Relaxed structures from a DFT study of Sb on Si's site at the 90° Shockley partial in Si (Fd-3m)

They can include metastable forms and reference structures, such as a clean host or a free molecule. Learned potentials proposed many of the starting structures, and made any amorphous part.

The defect in the dipole's cell (SbSi575, net moment 1 μB), relaxed in r2SCAN:
576
Lattice="18.8433 -18.9121 -0.0004 21.0148 18.9121 -0.0003 0 0 15.3992" pbc="T T T"
Si 16.461 -12.99 0.044
Si 23.086 -12.991 0.043
Si 18.675 -12.202 0.037
Si 25.257 -12.156 0.036
Si 11.939 -9.834 0.032
Si 14.178 -9.041 -0.002
Si 9.706 -5.786 0.046
Si 30.743 5.842 0.047
Si 32.977 6.685 0.049
Si 26.254 9.063 0.001
Si 21.783 9.855 -0.002
Si 28.494 9.859 0.033
Si 15.169 12.171 0.034
Si 21.753 12.214 0.038
Si 17.343 13.004 0.041
Si 23.968 13.002 0.048
Si 21.012 -16.151 0.098
Si 16.567 -15.349 0.086
Si 7.475 -6.653 0.051
Si 9.695 -3.37 0.067
Si 31.782 -2.877 0.118
Si 5.069 -2.747 0.107
Si 35.373 2.755 0.101
Si 8.648 2.899 0.127
Si 30.943 3.45 0.076
Si 4.344 3.569 0.099
Si 17.246 15.355 0.093
Si 23.872 15.361 0.09
Si 19.423 16.163 0.096
Si 37.957 -0.391 0.178
Si 2.487 0.404 0.188
Si 35.702 0.4 0.237
Si 4.743 -0.391 0.257
Si 31.329 -0.594 0.498
Si 9.091 0.62 0.531
Si 11.359 0.63 1.423
Si 29.078 -0.637 1.479
Si 15.738 -0.395 1.692
Si 24.653 0.396 1.721
Si 26.369 -5.925 1.848
Si 26.433 -3.586 1.814
Si 13.147 -3.472 1.823
Si 19.894 -3.542 1.83
Si 28.654 -2.916 1.803
Si 15.447 -2.741 1.819
Si 22.129 -2.738 1.823
Si 22.392 -0.387 1.767
Si 17.998 0.396 1.757
Si 18.277 2.745 1.818
Si 24.92 2.746 1.842
Si 11.775 2.911 1.783
Si 13.989 3.597 1.803
Si 20.512 3.553 1.833
Si 14.052 5.936 1.843
Si 15.298 -9.836 1.929
Si 21.948 -9.844 1.917
Si 28.522 -9.795 1.865
Si 17.529 -9.054 1.917
Si 24.143 -9.037 1.908
Si 30.74 -6.786 1.862
Si 17.559 -6.691 1.875
Si 24.163 -6.694 1.869
Si 13.085 -5.853 1.878
Si 19.791 -5.901 1.868
Si 20.624 5.912 1.869
Si 27.328 5.91 1.9
Si 16.257 6.706 1.866
Si 22.856 6.706 1.882
Si 9.687 6.801 1.86
Si 16.281 9.05 1.906
Si 22.895 9.068 1.919
Si 11.905 9.81 1.866
Si 18.476 9.857 1.917
Si 25.127 9.852 1.931
Si 17.703 -16.142 2.02
Si 19.899 -15.349 2.015
Si 13.103 -13.011 1.984
Si 19.79 -12.993 1.968
Si 15.329 -12.206 1.965
Si 21.987 -12.198 1.961
Si 10.817 -9.022 1.959
Si 10.827 -6.618 1.96
Si 32.917 -5.976 1.963
Si 6.318 -5.885 1.982
Si 32.86 -3.644 2.031
Si 6.246 -3.512 2.019
Si 34.993 -2.759 2.028
Si 8.467 -2.648 2.028
Si 5.441 2.77 2.035
Si 27.179 3.548 1.99
Si 34.22 3.53 2.025
Si 7.569 3.662 2.039
Si 7.509 5.994 1.967
Si 29.603 6.634 1.97
Si 29.611 9.04 1.96
Si 18.441 12.211 1.96
Si 25.106 12.222 1.967
Si 20.639 13.006 1.969
Si 20.537 15.361 2.014
Si 22.734 16.154 2.022
Si 1.417 -0.398 2.105
Si 39.025 0.41 2.099
Si 32.015 2.65 2.067
Si 34.638 -0.411 2.183
Si 5.809 0.423 2.206
Si 8.088 -0.31 2.389
Si 32.357 0.304 2.363
Si 12.371 -0.303 3.419
Si 28.021 0.304 3.441
Si 25.734 -0.397 3.62
Si 14.664 0.406 3.591
Si 25.42 -2.742 3.73
Si 12.024 -2.645 3.74
Si 19.07 -0.399 3.69
Si 21.321 0.408 3.698
Si 14.993 2.749 3.719
Si 17.214 3.541 3.746
Si 10.773 3.76 3.734
Si 18.641 -9.841 3.847
Si 25.227 -9.824 3.837
Si 14.171 -9.048 3.849
Si 20.855 -9.048 3.837
Si 27.423 -9.048 3.793
Si 14.197 -6.667 3.808
Si 20.884 -6.69 3.797
Si 27.425 -6.729 3.777
Si 29.646 -6.058 3.78
Si 16.451 -5.902 3.795
Si 23.098 -5.887 3.789
Si 29.657 -3.755 3.751
Si 16.548 -3.539 3.751
Si 23.199 -3.531 3.751
Si 18.808 -2.751 3.751
Si 28.4 2.641 3.79
Si 21.586 2.76 3.76
Si 23.841 3.554 3.775
Si 17.321 5.897 3.786
Si 23.961 5.917 3.803
Si 10.78 6.065 3.773
Si 12.999 6.742 3.772
Si 19.534 6.702 3.799
Si 26.212 6.698 3.831
Si 13.003 9.062 3.793
Si 19.569 9.061 3.837
Si 15.198 9.839 3.835
Si 21.783 9.855 3.849
Si 21.013 -16.151 3.949
Si 16.572 -15.347 3.941
Si 16.463 -12.988 3.897
Si 23.086 -12.991 3.893
Si 18.677 -12.201 3.888
Si 25.257 -12.157 3.886
Si 11.931 -9.848 3.883
Si 7.475 -6.652 3.901
Si 9.706 -5.785 3.897
Si 9.696 -3.37 3.917
Si 30.734 3.382 3.922
Si 4.344 3.569 3.949
Si 30.724 5.796 3.903
Si 32.955 6.665 3.901
Si 26.25 9.074 3.858
Si 28.494 9.862 3.885
Si 15.169 12.173 3.883
Si 21.753 12.215 3.888
Si 17.343 13.004 3.891
Si 23.969 13.001 3.897
Si 17.245 15.356 3.944
Si 23.872 15.361 3.94
Si 19.422 16.163 3.946
Si 31.78 -2.881 3.969
Si 5.069 -2.747 3.957
Si 37.956 -0.391 4.03
Si 2.488 0.405 4.037
Si 35.381 2.757 3.962
Si 8.648 2.899 3.976
Si 4.744 -0.39 4.107
Si 35.7 0.4 4.09
Si 31.326 -0.6 4.351
Si 9.091 0.621 4.38
Si 29.064 -0.608 5.296
Si 11.358 0.63 5.273
Si 15.736 -0.396 5.542
Si 28.648 -2.892 5.641
Si 22.4 -0.385 5.616
Si 17.996 0.395 5.608
Si 24.658 0.404 5.564
Si 11.774 2.911 5.633
Si 28.522 -9.796 5.715
Si 30.741 -6.788 5.715
Si 17.559 -6.692 5.725
Si 24.165 -6.692 5.718
Si 13.084 -5.854 5.728
Si 19.791 -5.9 5.717
Si 26.37 -5.922 5.697
Si 26.434 -3.584 5.661
Si 13.146 -3.473 5.673
Si 19.897 -3.541 5.679
Si 15.446 -2.742 5.669
Si 22.132 -2.735 5.672
Si 18.274 2.745 5.67
Si 24.962 2.748 5.681
Si 27.264 3.483 5.701
Si 13.988 3.597 5.652
Si 20.506 3.553 5.687
Si 14.052 5.935 5.692
Si 20.624 5.912 5.72
Si 27.337 5.865 5.737
Si 16.257 6.706 5.715
Si 22.856 6.706 5.732
Si 9.687 6.8 5.71
Si 11.906 9.809 5.717
Si 13.096 -13.019 5.83
Si 19.791 -12.993 5.819
Si 15.323 -12.209 5.814
Si 21.988 -12.197 5.811
Si 15.296 -9.839 5.778
Si 21.949 -9.843 5.767
Si 17.527 -9.055 5.766
Si 10.815 -9.025 5.809
Si 24.144 -9.036 5.757
Si 10.827 -6.62 5.809
Si 32.918 -5.977 5.813
Si 6.318 -5.883 5.832
Si 7.51 5.994 5.817
Si 29.596 6.63 5.813
Si 16.28 9.05 5.755
Si 29.61 9.035 5.81
Si 22.895 9.068 5.77
Si 18.476 9.857 5.767
Si 25.124 9.858 5.786
Si 18.441 12.211 5.81
Si 25.105 12.226 5.819
Si 20.639 13.006 5.818
Si 17.706 -16.142 5.872
Si 19.901 -15.348 5.867
Si 32.861 -3.645 5.881
Si 6.246 -3.511 5.869
Si 34.991 -2.756 5.878
Si 8.467 -2.647 5.878
Si 39.027 0.411 5.948
Si 31.965 2.653 5.878
Si 5.442 2.77 5.884
Si 34.186 3.522 5.864
Si 7.57 3.662 5.889
Si 20.537 15.361 5.864
Si 22.734 16.155 5.871
Si 1.419 -0.397 5.954
Si 34.629 -0.408 6.035
Si 5.81 0.423 6.056
Si 8.088 -0.309 6.239
Si 32.345 0.314 6.214
Si 12.37 -0.304 7.268
Si 28.037 0.307 7.29
Si 14.662 0.406 7.441
Si 19.072 -0.4 7.539
Si 25.744 -0.393 7.461
Si 21.325 0.409 7.544
Si 27.424 -9.047 7.642
Si 20.884 -6.69 7.647
Si 27.427 -6.727 7.625
Si 29.645 -6.047 7.625
Si 16.451 -5.903 7.644
Si 23.099 -5.885 7.638
Si 29.653 -3.741 7.59
Si 16.548 -3.54 7.6
Si 23.201 -3.529 7.599
Si 18.809 -2.751 7.6
Si 25.423 -2.738 7.577
Si 12.023 -2.646 7.59
Si 28.398 2.648 7.6
Si 14.99 2.75 7.57
Si 21.598 2.76 7.603
Si 17.21 3.542 7.595
Si 23.859 3.55 7.608
Si 10.774 3.759 7.584
Si 17.319 5.898 7.636
Si 23.966 5.912 7.65
Si 10.78 6.064 7.623
Si 12.999 6.74 7.622
Si 19.533 6.704 7.648
Si 13.004 9.059 7.642
Si 16.461 -12.99 7.744
Si 23.087 -12.99 7.742
Si 18.675 -12.202 7.737
Si 25.258 -12.156 7.735
Si 11.931 -9.851 7.731
Si 18.64 -9.842 7.696
Si 25.228 -9.822 7.687
Si 14.17 -9.049 7.698
Si 20.854 -9.048 7.687
Si 14.197 -6.668 7.657
Si 9.705 -5.786 7.746
Si 30.721 5.792 7.745
Si 26.221 6.68 7.663
Si 32.951 6.662 7.748
Si 19.568 9.062 7.687
Si 26.254 9.061 7.701
Si 15.199 9.837 7.685
Si 21.782 9.856 7.698
Si 28.493 9.86 7.733
Si 15.17 12.171 7.732
Si 21.753 12.215 7.738
Si 17.343 13.004 7.74
Si 23.967 13.005 7.748
Si 21.016 -16.151 7.798
Si 16.561 -15.349 7.786
Si 7.475 -6.653 7.751
Si 9.695 -3.37 7.767
Si 31.782 -2.881 7.819
Si 5.069 -2.746 7.807
Si 35.365 2.757 7.8
Si 8.648 2.899 7.827
Si 30.73 3.377 7.765
Si 4.347 3.569 7.798
Si 17.246 15.356 7.793
Si 23.872 15.364 7.79
Si 19.422 16.164 7.796
Si 37.957 -0.39 7.877
Si 2.489 0.404 7.887
Si 35.701 0.403 7.936
Si 4.744 -0.39 7.957
Si 31.333 -0.602 8.204
Si 9.091 0.62 8.23
Si 29.07 -0.609 9.146
Si 11.358 0.63 9.123
Si 15.736 -0.396 9.391
Si 24.663 0.403 9.405
Si 26.371 -5.921 9.546
Si 26.436 -3.583 9.508
Si 13.146 -3.473 9.522
Si 19.897 -3.542 9.528
Si 28.65 -2.893 9.491
Si 15.446 -2.742 9.518
Si 22.132 -2.736 9.52
Si 22.402 -0.386 9.462
Si 17.996 0.396 9.455
Si 18.274 2.745 9.515
Si 24.965 2.747 9.523
Si 11.774 2.911 9.484
Si 27.266 3.483 9.514
Si 13.988 3.597 9.503
Si 20.507 3.553 9.526
Si 14.052 5.935 9.543
Si 15.296 -9.839 9.627
Si 21.949 -9.843 9.616
Si 28.522 -9.796 9.565
Si 17.527 -9.055 9.615
Si 24.144 -9.036 9.606
Si 30.741 -6.787 9.558
Si 17.559 -6.692 9.574
Si 24.165 -6.692 9.567
Si 13.084 -5.854 9.577
Si 19.791 -5.901 9.567
Si 20.624 5.912 9.567
Si 27.338 5.864 9.58
Si 16.257 6.706 9.566
Si 22.857 6.706 9.576
Si 9.687 6.8 9.559
Si 16.28 9.05 9.606
Si 22.895 9.068 9.617
Si 11.906 9.809 9.564
Si 18.476 9.857 9.617
Si 25.125 9.856 9.626
Si 17.706 -16.142 9.715
Si 19.901 -15.348 9.713
Si 13.097 -13.019 9.676
Si 19.791 -12.993 9.667
Si 15.323 -12.21 9.663
Si 21.988 -12.197 9.66
Si 10.815 -9.025 9.657
Si 10.827 -6.62 9.659
Si 32.919 -5.98 9.662
Si 6.318 -5.884 9.681
Si 32.863 -3.649 9.729
Si 6.246 -3.512 9.719
Si 34.992 -2.756 9.727
Si 8.467 -2.647 9.728
Si 31.967 2.653 9.72
Si 5.442 2.77 9.735
Si 34.187 3.522 9.712
Si 7.57 3.662 9.739
Si 7.51 5.994 9.666
Si 29.597 6.63 9.656
Si 29.61 9.035 9.657
Si 18.441 12.211 9.66
Si 25.105 12.225 9.665
Si 20.639 13.006 9.669
Si 20.537 15.361 9.713
Si 22.734 16.155 9.722
Si 1.418 -0.397 9.804
Si 39.027 0.411 9.797
Si 34.637 -0.408 9.881
Si 5.809 0.423 9.906
Si 8.088 -0.31 10.089
Si 32.358 0.317 10.06
Si 12.371 -0.304 11.118
Si 28.033 0.3 11.133
Si 25.74 -0.398 11.306
Si 14.664 0.406 11.291
Si 29.659 -3.753 11.432
Si 16.548 -3.54 11.449
Si 23.199 -3.531 11.447
Si 18.808 -2.751 11.448
Si 25.421 -2.742 11.425
Si 12.024 -2.645 11.439
Si 19.07 -0.4 11.386
Si 21.322 0.408 11.389
Si 28.405 2.644 11.41
Si 14.994 2.749 11.42
Si 21.586 2.76 11.446
Si 17.214 3.541 11.445
Si 23.842 3.554 11.438
Si 10.773 3.76 11.434
Si 18.641 -9.842 11.545
Si 25.227 -9.824 11.536
Si 14.171 -9.048 11.547
Si 20.855 -9.048 11.536
Si 27.423 -9.048 11.492
Si 14.197 -6.667 11.506
Si 20.884 -6.69 11.496
Si 27.426 -6.728 11.474
Si 29.647 -6.056 11.472
Si 16.451 -5.902 11.494
Si 23.098 -5.887 11.487
Si 17.321 5.898 11.486
Si 23.962 5.916 11.496
Si 10.78 6.065 11.473
Si 12.998 6.742 11.472
Si 19.534 6.702 11.497
Si 26.214 6.694 11.497
Si 13.003 9.062 11.492
Si 19.569 9.061 11.537
Si 26.251 9.071 11.546
Si 15.199 9.838 11.536
Si 21.783 9.855 11.547
Si 21.013 -16.151 11.647
Si 16.572 -15.348 11.631
Si 16.463 -12.989 11.592
Si 23.086 -12.991 11.592
Si 18.677 -12.201 11.586
Si 25.258 -12.157 11.585
Si 11.932 -9.849 11.58
Si 7.475 -6.653 11.6
Si 9.706 -5.786 11.595
Si 9.695 -3.37 11.616
Si 35.381 2.757 11.639
Si 30.734 3.384 11.609
Si 4.344 3.569 11.648
Si 30.724 5.797 11.588
Si 32.956 6.665 11.596
Si 28.494 9.861 11.58
Si 15.17 12.172 11.583
Si 21.753 12.215 11.588
Si 17.343 13.004 11.59
Si 23.969 13.002 11.597
Si 17.246 15.356 11.642
Si 23.872 15.361 11.64
Si 19.423 16.163 11.646
Si 31.786 -2.888 11.667
Si 5.069 -2.746 11.656
Si 37.958 -0.391 11.727
Si 2.488 0.405 11.736
Si 8.648 2.899 11.677
Si 4.743 -0.39 11.806
Si 35.704 0.402 11.785
Si 31.348 -0.607 12.042
Si 9.091 0.621 12.08
Si 29.082 -0.646 12.963
Si 11.359 0.63 12.973
Si 15.738 -0.396 13.241
Si 24.652 0.396 13.247
Si 27.181 3.535 13.233
Si 28.648 -2.92 13.335
Si 22.393 -0.386 13.31
Si 17.998 0.396 13.306
Si 11.775 2.911 13.333
Si 28.522 -9.795 13.415
Si 30.74 -6.786 13.411
Si 17.559 -6.691 13.424
Si 24.162 -6.696 13.416
Si 13.085 -5.854 13.427
Si 19.791 -5.901 13.416
Si 26.368 -5.928 13.395
Si 26.428 -3.59 13.356
Si 13.147 -3.473 13.372
Si 19.895 -3.542 13.377
Si 15.447 -2.741 13.368
Si 22.13 -2.738 13.368
Si 18.278 2.745 13.367
Si 24.918 2.744 13.362
Si 13.989 3.598 13.352
Si 20.512 3.553 13.38
Si 14.052 5.936 13.392
Si 20.624 5.912 13.418
Si 27.33 5.897 13.42
Si 16.257 6.706 13.415
Si 22.856 6.706 13.426
Si 9.687 6.801 13.409
Si 11.905 9.811 13.416
Si 13.102 -13.015 13.524
Si 19.79 -12.994 13.517
Si 15.328 -12.207 13.512
Si 21.987 -12.198 13.51
Si 15.298 -9.837 13.476
Si 21.947 -9.845 13.466
Si 17.529 -9.054 13.465
Si 10.817 -9.024 13.506
Si 24.143 -9.039 13.456
Si 10.827 -6.619 13.508
Si 32.918 -5.978 13.514
Si 6.318 -5.884 13.531
Si 32.009 2.647 13.538
Si 7.509 5.994 13.516
Si 29.603 6.631 13.5
Si 16.281 9.05 13.456
Si 29.61 9.038 13.507
Si 22.895 9.068 13.468
Si 18.476 9.857 13.466
Si 25.127 9.852 13.479
Si 18.441 12.211 13.509
Si 25.106 12.223 13.517
Si 20.639 13.006 13.518
Si 17.703 -16.142 13.567
Si 19.899 -15.349 13.564
Si 32.863 -3.647 13.582
Si 6.246 -3.512 13.569
Si 34.993 -2.757 13.577
Si 8.466 -2.647 13.577
Si 39.027 0.411 13.647
Si 5.441 2.77 13.584
Si 34.217 3.526 13.552
Si 7.569 3.663 13.589
Si 20.537 15.361 13.563
Si 22.734 16.154 13.572
Si 1.418 -0.397 13.654
Si 34.637 -0.409 13.731
Si 5.809 0.423 13.756
Si 8.088 -0.31 13.939
Si 32.355 0.31 13.911
Si 12.371 -0.304 14.968
Si 28.006 0.094 14.97
Si 14.664 0.406 15.141
Si 19.072 -0.399 15.238
Si 25.688 -0.423 15.162
Si 21.325 0.408 15.243
Si 27.423 -9.047 15.342
Si 20.88 -6.694 15.346
Si 27.426 -6.727 15.325
Si 29.646 -6.051 15.326
Si 16.454 -5.9 15.344
Si 23.093 -5.895 15.337
Si 29.656 -3.746 15.292
Si 16.55 -3.538 15.299
Si 23.186 -3.541 15.299
Si 18.81 -2.75 15.299
Si 25.407 -2.765 15.277
Si 12.024 -2.646 15.289
Sb 28.419 2.64 15.309
Si 14.993 2.75 15.269
Si 21.595 2.76 15.303
Si 17.214 3.541 15.295
Si 23.854 3.557 15.307
Si 10.773 3.76 15.284
Si 17.321 5.898 15.336
Si 23.959 5.918 15.349
Si 10.78 6.065 15.322
Si 12.999 6.741 15.322
Si 19.534 6.702 15.347
Si 13.003 9.061 15.342
Si 18.639 -9.843 15.395
Si 25.227 -9.823 15.386
Si 20.853 -9.051 15.386
Si 14.2 -6.662 15.357
Si 26.213 6.681 15.361
Si 19.569 9.061 15.387
Si 15.199 9.838 15.385
